Relaxed structures from a DFT study of one Mg atom on free-standing monolayer 1H-TaS2 with one S vacancy in the upper face

They can include metastable forms and reference structures, such as a clean host or a free molecule. Learned potentials proposed many of the starting structures, and made any amorphous part.

A slab (MgS31Ta16), relaxed in rev-vdW-DF2:
48
Lattice="13.3021 0 0 -6.6511 11.52 0 0 0 17" pbc="T T F"
S 13.247 0.014 6.646
S 1.631 2.91 6.577
S 11.608 2.893 6.604
S -0.02 5.756 6.641
S 1.643 8.635 6.64
S 4.932 8.627 6.577
S 8.326 8.607 6.595
S -3.305 11.5 6.595
S 3.285 11.516 6.605
S 6.635 0.004 6.717
S 4.98 2.88 6.674
S 8.282 2.882 6.69
S 6.633 5.742 6.675
S 9.951 5.747 6.717
S 3.309 5.753 6.697
S -1.683 8.636 6.652
Ta 1.692 0.965 8.044
Ta 6.647 9.546 8.045
Ta 11.556 0.993 8.129
Ta 4.931 0.965 8.236
Ta 8.35 0.964 8.247
Ta -0.026 3.822 8.185
Ta 3.287 3.783 8.217
Ta 9.977 3.782 8.247
Ta -1.635 6.731 8.232
Ta 1.602 6.741 8.226
Ta 8.267 6.743 8.236
Ta 5.003 6.757 8.217
Ta -0.008 9.546 8.232
Ta -3.348 9.595 8.187
Ta 3.314 9.607 8.185
Ta 6.629 3.835 8.251
S 1.589 2.794 9.736
S 3.31 5.752 9.75
S 5.012 8.722 9.737
S 6.631 -0.001 9.769
S 11.674 2.814 9.779
S 4.958 2.881 9.804
S 8.291 2.878 9.814
S -0.015 5.715 9.795
S 6.621 5.761 9.803
S 9.954 5.753 9.769
S -1.714 8.654 9.789
S 1.68 8.651 9.796
S 8.275 8.69 9.793
S -3.404 11.504 9.792
S 3.387 11.499 9.778
Mg -5.84 11.038 10.423

A slab (MgS31Ta16), relaxed in rev-vdW-DF2:
48
Lattice="13.3021 0 0 -6.6511 11.52 0 0 0 17" pbc="T T F"
S 9.927 0.001 6.314
S -1.688 2.924 6.314
S 1.668 2.94 6.256
S 5.006 2.897 6.304
S -0.003 5.75 6.318
S 6.646 5.737 6.304
S -4.952 8.601 6.254
S -1.667 8.643 6.322
S 1.671 8.648 6.318
S 4.939 8.606 6.256
S -3.274 11.508 6.254
S 6.653 0.006 6.371
S 8.293 2.893 6.378
S 3.323 5.762 6.356
S 9.972 5.756 6.371
S -6.639 11.513 6.901
Ta 1.91 1.105 7.812
Ta 11.44 1.077 7.835
Ta 6.65 9.314 7.811
Ta 4.962 1.016 7.892
Ta 8.308 0.974 7.911
Ta 3.343 3.805 7.883
Ta 9.963 3.839 7.911
Ta 0.018 3.857 7.882
Ta 6.611 3.863 7.893
Ta -1.625 6.728 7.897
Ta 1.634 6.737 7.892
Ta 5.027 6.722 7.883
Ta 8.253 6.715 7.892
Ta -3.326 9.601 7.864
Ta 0.012 9.564 7.897
Ta 3.321 9.576 7.882
S -3.331 5.776 9.446
S 3.325 5.761 9.422
S -0.016 11.518 9.445
S -1.582 2.888 9.516
S 1.646 2.874 9.463
S 4.977 2.896 9.477
S 8.231 2.928 9.517
S 0.011 5.75 9.469
S 6.632 5.762 9.477
S 1.677 8.636 9.469
S -4.99 8.672 9.456
S -1.686 8.654 9.456
S 4.986 8.659 9.462
S 3.36 11.446 9.515
S -3.354 11.506 9.456
Mg 9.942 1.94 10.746

A slab (MgS31Ta16), relaxed in rev-vdW-DF2:
48
Lattice="13.3021 0 0 -6.6511 11.52 0 0 0 17" pbc="T T F"
S 0 0.011 6.639
S -1.675 2.908 6.578
S 1.654 2.883 6.616
S -0.008 5.75 6.642
S -4.975 8.62 6.58
S 1.648 8.625 6.648
S 4.933 8.604 6.599
S -3.333 11.518 6.613
S 3.265 11.496 6.59
S 6.623 0.002 6.722
S 4.973 2.879 6.694
S 8.272 2.873 6.684
S 3.313 5.742 6.72
S 6.619 5.74 6.677
S 9.956 5.752 6.703
S -1.679 8.635 6.652
Ta 11.567 0.969 8.049
Ta 6.624 9.548 8.044
Ta 1.69 0.977 8.137
Ta 8.354 0.95 8.241
Ta -0.012 3.817 8.19
Ta 9.981 3.772 8.219
Ta -1.62 6.725 8.227
Ta 1.608 6.733 8.239
Ta 4.997 6.746 8.245
Ta 8.26 6.745 8.218
Ta 0.002 9.542 8.236
Ta -3.352 9.606 8.186
Ta 3.309 9.596 8.191
Ta 4.924 0.964 8.251
Ta 3.289 3.791 8.255
Ta 6.632 3.839 8.258
S 11.674 2.792 9.742
S 9.952 5.75 9.747
S 8.251 8.714 9.734
S 1.589 2.809 9.781
S 4.967 2.873 9.822
S 8.298 2.874 9.803
S -0.018 5.711 9.803
S 3.31 5.75 9.783
S 6.636 5.76 9.811
S 1.679 8.646 9.804
S -1.718 8.65 9.786
S 4.989 8.695 9.797
S -3.427 11.497 9.778
S -0.021 11.517 9.772
S 3.369 11.498 9.804
Mg 5.818 11.041 10.422

A slab (MgS31Ta16, net moment 0.4 μB), relaxed in rev-vdW-DF2:
48
Lattice="13.3021 0 0 -6.6511 11.52 0 0 0 17" pbc="T T F"
Mg 11.799 0.868 6.225
S 1.655 2.899 7.535
S -4.969 8.633 7.542
S 4.968 8.638 7.535
S -3.309 11.507 7.542
S 6.651 0.013 7.615
S -1.661 2.903 7.568
S 4.997 2.888 7.563
S 8.308 2.884 7.577
S 0.01 5.75 7.579
S 6.649 5.749 7.563
S 3.341 5.751 7.609
S 9.966 5.754 7.615
S -1.668 8.644 7.586
S 1.677 8.637 7.578
S 3.307 11.507 7.568
S 13.294 0.005 7.964
Ta 4.947 1.001 9.147
Ta 1.863 1.062 9.134
Ta 3.325 3.787 9.141
Ta 6.646 3.844 9.135
Ta 0.02 3.856 9.149
Ta 5.034 6.748 9.141
Ta 8.258 6.737 9.146
Ta 6.663 9.377 9.135
Ta -3.321 9.598 9.147
Ta 3.322 9.575 9.149
Ta 8.337 0.989 9.162
Ta 9.963 3.806 9.162
Ta -1.637 6.719 9.155
Ta 1.65 6.728 9.153
Ta 0.014 9.579 9.155
Ta 11.446 1.073 9.28
S 6.639 0.011 10.689
S 1.632 2.866 10.741
S 4.997 2.892 10.715
S 8.295 2.892 10.72
S 0.006 5.748 10.724
S 6.645 5.747 10.715
S 3.341 5.751 10.677
S 9.962 5.766 10.689
S -1.673 8.647 10.719
S 1.676 8.641 10.725
S -4.984 8.66 10.74
S 4.985 8.674 10.741
S -3.34 11.507 10.74
S -1.634 2.91 10.775
S 3.314 11.48 10.774

A slab (MgS31Ta16), relaxed in rev-vdW-DF2:
48
Lattice="13.3021 0 0 -6.6511 11.52 0 0 0 17" pbc="T T F"
Mg 5.168 10.67 6.298
S 9.906 0.006 7.442
S 4.959 8.586 7.445
S -1.667 2.907 7.482
S 1.655 2.903 7.493
S 4.985 2.885 7.511
S 8.288 2.9 7.513
S 0.002 5.745 7.523
S 6.649 5.737 7.508
S 9.966 5.762 7.547
S -4.969 8.63 7.491
S -1.676 8.649 7.529
S 1.649 8.63 7.507
S -3.308 11.505 7.496
S 6.63 0.018 7.553
S 3.333 5.737 7.552
S 0.017 0.008 7.995
Ta 4.939 1 9.1
Ta 8.329 0.991 9.086
Ta 1.884 1.084 9.1
Ta 11.428 1.124 9.108
Ta -0.002 3.844 9.092
Ta 3.329 3.78 9.101
Ta 6.627 3.835 9.082
Ta 9.965 3.801 9.081
Ta -1.644 6.724 9.094
Ta 1.652 6.716 9.095
Ta 5.022 6.721 9.089
Ta 8.264 6.728 9.083
Ta 6.683 9.337 9.119
Ta -3.319 9.597 9.098
Ta 0.01 9.59 9.092
Ta 3.283 9.582 9.061
S 6.646 0.014 10.63
S 8.296 2.888 10.65
S 3.336 5.754 10.634
S 9.961 5.757 10.623
S -1.657 2.892 10.697
S 1.627 2.881 10.701
S 4.997 2.891 10.674
S -0.001 5.749 10.665
S 6.644 5.747 10.658
S -4.973 8.642 10.702
S -1.669 8.643 10.662
S 1.675 8.646 10.65
S 4.96 8.675 10.663
S -3.335 11.496 10.702
S 3.342 11.488 10.656

A slab (MgS31Ta16, net moment 0.6 μB), relaxed in rev-vdW-DF2:
48
Lattice="13.3021 0 0 -6.6511 11.52 0 0 0 17" pbc="T T F"
S 1.622 2.904 6.22
S -4.994 8.668 6.249
S -3.326 11.481 6.22
S 6.648 0.013 6.298
S -1.638 2.859 6.253
S 4.996 2.891 6.257
S 8.295 2.89 6.28
S -0.001 5.747 6.263
S 6.644 5.749 6.272
S 3.334 5.762 6.294
S 9.956 5.755 6.315
S -1.673 8.642 6.269
S 1.675 8.649 6.259
S 4.984 8.672 6.251
S 3.342 11.511 6.252
Ta 1.825 1.056 7.712
Ta 4.963 0.996 7.823
Ta 8.358 0.987 7.841
Ta 3.338 3.806 7.822
Ta 9.977 3.786 7.847
Ta -0.035 3.853 7.841
Ta -1.637 6.716 7.834
Ta 1.649 6.735 7.829
Ta 5.033 6.747 7.839
Ta 8.26 6.745 7.846
Ta -3.327 9.569 7.834
Ta 0.013 9.578 7.831
Ta 3.319 9.601 7.844
Ta 11.454 1.053 7.863
Ta 6.638 3.845 7.85
Ta 6.645 9.399 7.857
S 0.001 0.003 9.082
S 6.637 0.015 9.371
S 1.654 2.898 9.414
S 4.983 2.884 9.417
S 8.291 2.887 9.415
S 3.332 5.75 9.372
S -0.003 5.751 9.408
S 6.64 5.751 9.422
S 9.957 5.755 9.374
S -1.675 8.641 9.398
S 1.667 8.643 9.411
S 4.966 8.637 9.446
S -3.317 11.509 9.412
S -1.663 2.897 9.455
S -4.975 8.637 9.451
S 3.306 11.509 9.451
Mg 1.515 0.879 10.78
